Relaxed point defects in TeS3Cd2Hg2 (Cmm2)

Each is one defect in a periodic cell, named by the atoms that it adds and removes. Nearby atoms may have rearranged, and its site needn't be the most stable one. Unless it was free, the lattice is the bulk crystal's, which may come from another functional.

Cd in place of one S atom (Cd13Hg12S17Te6, charge +1, atomic moments summing to 0.5 μB), loosely relaxed in r2SCAN+rVV10:
48
Lattice="8.5745 0 6.012 8.5745 0 -6.012 4.2873 12.789 0" pbc="T T T"
Te 8.806 0.075 -5.721
Cd 10.137 4.601 -4.44
Cd 10.917 8.561 -4.418
Cd 6.382 0.005 -4.329
S 6.199 2.219 -3.086
Cd 10.759 2.128 -2.967
S 14.91 6.411 -2.993
S 10.825 10.652 -2.989
S 10.636 6.511 -2.913
S 15.082 10.53 -2.917
Hg 8.319 2.717 -1.785
Hg 13.181 1.566 -1.714
Hg 8.608 10.656 -1.743
Hg 8.401 6.494 -1.608
Hg 17.334 10.54 -1.626
Hg 4.151 2.095 -1.496
Hg 4.248 6.34 -1.458
Hg 12.831 6.444 -1.483
Hg 12.92 10.634 -1.469
Te 8.769 0.298 -0.229
Te 12.621 3.988 -0.242
S 16.905 4.293 -0.096
S 8.787 12.739 -0.106
S 4.273 8.521 -0.042
S 12.85 8.532 0.012
S 8.401 4.455 0.081
Te 17.141 8.437 0.125
Te 8.574 8.618 0.12
S 17.285 12.582 0.08
Te 4.033 4.187 0.294
Cd 14.854 4.294 1.419
Cd 10.827 12.768 1.422
Cd 10.917 0.008 1.536
Cd 10.481 4.268 1.532
Cd 6.219 8.493 1.571
Cd 10.907 8.523 1.643
Cd 14.802 8.536 1.63
Cd 6.989 12.454 1.581
Cd 6.457 4.258 1.694
S 6.659 2.048 2.944
S 10.727 2.141 2.933
S 14.858 6.338 2.97
S 10.743 6.352 2.985
S 10.869 10.726 2.977
S 14.977 10.701 2.977
Hg 8.556 6.382 4.291
Hg 8.747 2.154 4.504
Hg 12.927 10.703 4.56

Cd in place of one S atom (Cd13Hg12S17Te6, charge -1, atomic moments summing to 0.6 μB), relaxed in r2SCAN+rVV10:
48
Lattice="8.5745 0 6.012 8.5745 0 -6.012 4.2873 12.789 0" pbc="T T T"
Te 8.717 0.106 -5.733
Cd 6.266 0.096 -4.337
Cd 10.288 4.454 -4.308
Cd 10.897 8.58 -4.344
Hg 12.362 2.456 -3.343
S 14.9 6.373 -2.956
S 10.8 10.713 -2.978
S 6.343 2.177 -2.946
S 10.672 6.523 -2.891
S 15.042 10.547 -2.917
Hg 9.011 2.737 -2.526
Hg 8.649 10.683 -1.611
Cd 11.133 0.84 -1.493
Hg 4.25 2.116 -1.532
Hg 8.499 6.225 -1.452
Hg 17.284 10.594 -1.523
Hg 12.788 6.284 -1.35
Hg 12.903 10.663 -1.379
Te 12.748 3.76 -0.291
Te 8.608 0.319 -0.104
S 8.533 4.161 0.012
S 17.026 4.304 -0.034
S 4.249 8.483 0.014
S 12.849 8.49 0.037
S 8.684 12.751 -0.017
Te 17.163 8.4 0.111
Te 8.527 8.528 0.109
Te 4.147 4.314 0.189
S 17.091 12.614 0.168
Cd 14.917 4.156 1.445
Cd 10.621 4.236 1.452
Cd 6.359 0.089 1.645
Cd 6.65 4.273 1.629
Cd 6.198 8.468 1.644
Cd 14.832 8.472 1.641
Cd 10.865 8.561 1.636
Cd 6.841 12.704 1.73
Cd 15.028 12.681 1.739
S 14.988 6.282 2.938
S 10.724 6.351 2.928
S 10.733 2.13 2.993
S 10.825 10.718 3.035
S 6.518 2.166 3.059
S 14.963 10.564 3.105
Hg 8.56 6.285 4.307
Hg 12.87 6.399 4.382
Hg 8.642 2.195 4.453
Hg 12.895 10.666 4.668

Cd in place of one Te atom (Cd13Hg12S18Te5, charge -2), relaxed in r2SCAN+rVV10:
48
Lattice="8.5745 0 6.012 8.5745 0 -6.012 4.2873 12.789 0" pbc="T T T"
Cd 6.668 0.149 -4.559
Cd 14.922 12.674 -4.539
Cd 10.479 4.221 -4.431
Cd 10.831 8.456 -4.292
S 10.535 2.016 -3.113
S 10.755 10.732 -3.072
S 6.386 2.164 -2.958
S 10.699 6.305 -2.945
S 15.063 6.325 -2.914
S 15.125 10.589 -2.921
Hg 12.748 2.013 -1.823
Hg 4.144 2.134 -1.679
Hg 8.518 6.355 -1.57
Hg 12.901 10.663 -1.646
Hg 17.353 10.683 -1.579
Hg 8.569 10.789 -1.628
Hg 8.468 2.167 -1.477
Hg 12.894 6.423 -1.501
Hg 16.32 1.523 -0.649
S 13.062 0.032 -0.129
S 4.152 0.048 -0.023
Te 12.831 4.14 0.018
S 17.094 4.11 0.008
S 8.561 4.29 0.012
Te 17.182 8.446 0.049
S 12.825 8.543 -0.036
Te 4.269 4.28 0.094
Te 8.563 8.574 0.061
Te 12.883 12.76 0.14
S 4.281 8.524 0.167
Cd 4.401 11.078 0.422
Cd 11.135 0.125 1.425
Cd 14.822 8.517 1.532
Cd 6.6 4.238 1.638
Cd 10.556 4.211 1.625
Cd 15.14 4.278 1.609
Cd 10.882 8.628 1.632
Cd 10.422 12.749 1.572
Cd 6.312 8.428 1.722
S 15.254 10.693 2.722
S 6.361 2.097 2.924
S 10.727 6.412 2.927
S 10.63 2.091 2.965
S 14.941 6.417 3.003
S 10.857 10.711 3.022
Hg 13.43 12.298 3.969
Hg 8.722 6.149 4.544
Hg 12.783 6.515 4.481

Cd in place of one Te atom (Cd13Hg12S18Te5, charge -4), relaxed in r2SCAN+rVV10:
48
Lattice="8.5745 0 6.012 8.5745 0 -6.012 4.2873 12.789 0" pbc="T T T"
Cd 10.544 4.191 -4.415
Cd 10.874 8.456 -4.338
S 6.502 2.08 -3.148
S 10.767 2.094 -2.96
S 10.713 6.311 -2.965
S 10.629 10.635 -3.026
S 15.012 10.674 -3.001
S 15.024 6.319 -2.945
Hg 4.295 2.038 -1.811
Hg 12.982 2.008 -1.663
Hg 12.784 10.638 -1.695
Hg 8.468 10.715 -1.673
Hg 8.562 2.151 -1.608
Hg 8.524 6.288 -1.575
Hg 17.172 10.804 -1.554
Hg 12.877 6.451 -1.499
S 4.21 0.017 -0.129
S 12.945 0.046 0.038
Te 4.288 4.215 0.017
S 8.534 4.23 0.004
S 17.127 4.203 0.023
Te 8.529 8.493 0.049
S 12.909 8.561 -0.014
Te 12.847 4.202 0.085
S 4.328 8.532 0.128
Te 17.16 8.534 0.073
Te 12.887 12.757 0.084
Cd 4.353 11.113 0.396
Cd 15.283 0.041 1.229
Cd 2.122 0.021 1.429
Cd 6.126 0.064 1.456
Cd 10.899 8.504 1.53
Cd 6.562 4.189 1.642
Cd 10.512 4.182 1.624
Cd 15.194 4.313 1.613
Cd 15.268 12.776 1.645
Cd 6.304 8.451 1.731
Cd 14.859 8.652 1.659
S 10.473 10.643 2.757
S 10.717 6.38 2.927
S 6.5 2.074 2.984
S 10.641 2.107 2.993
S 14.967 6.442 2.978
S 14.856 10.709 3.079
Hg 12.38 12.361 3.981
Hg 8.654 6.235 4.513
Hg 12.817 6.532 4.471
Hg 9.217 1.537 5.715

Cd in place of one Te atom (Cd13Hg12S18Te5, charge +1, atomic moments summing to 0.6 μB), relaxed in r2SCAN+rVV10:
48
Lattice="8.5745 0 6.012 8.5745 0 -6.012 4.2873 12.789 0" pbc="T T T"
Cd 10.539 4.294 -4.426
Cd 10.893 8.5 -4.421
S 10.648 2.102 -3.09
S 14.977 10.646 -3.069
S 10.797 10.691 -3.086
S 6.445 2.136 -3.047
S 10.714 6.392 -3.005
Hg 12.829 2.108 -1.652
Hg 8.603 10.67 -1.675
Hg 17.179 10.658 -1.663
Hg 4.261 2.106 -1.625
Hg 8.568 6.353 -1.58
Hg 12.876 6.439 -1.597
Hg 8.568 2.201 -1.547
Hg 12.885 10.588 -1.54
S 12.877 -0.001 -0.091
S 8.552 12.769 -0.071
Cd 17.136 0.041 -0.001
S 8.564 4.272 -0.021
S 17.132 4.365 0.016
S 4.288 8.415 0.015
S 12.857 8.509 -0.027
Te 8.576 0.004 0.073
Te 4.294 4.227 0.091
Te 12.814 4.243 0.058
Te 8.623 8.552 0.065
Te 17.135 8.564 0.096
Cd 10.918 0.015 1.56
Cd 6.619 4.249 1.607
Cd 10.512 4.243 1.61
Cd 15.137 4.286 1.572
Cd 6.285 8.482 1.559
Cd 10.924 8.542 1.623
Cd 14.805 8.52 1.597
Cd 10.524 12.749 1.564
Cd 14.655 0.032 1.666
Cd 6.766 12.76 1.668
S 6.425 2.086 2.985
S 10.653 2.101 3.022
S 6.442 6.382 2.993
S 10.722 6.385 2.98
S 15.003 6.396 2.992
S 10.791 10.682 3.031
S 15.016 10.679 2.961
Hg 8.592 6.423 4.403
Hg 12.863 6.374 4.402
Hg 8.503 2.335 4.5
Hg 12.965 10.521 4.564
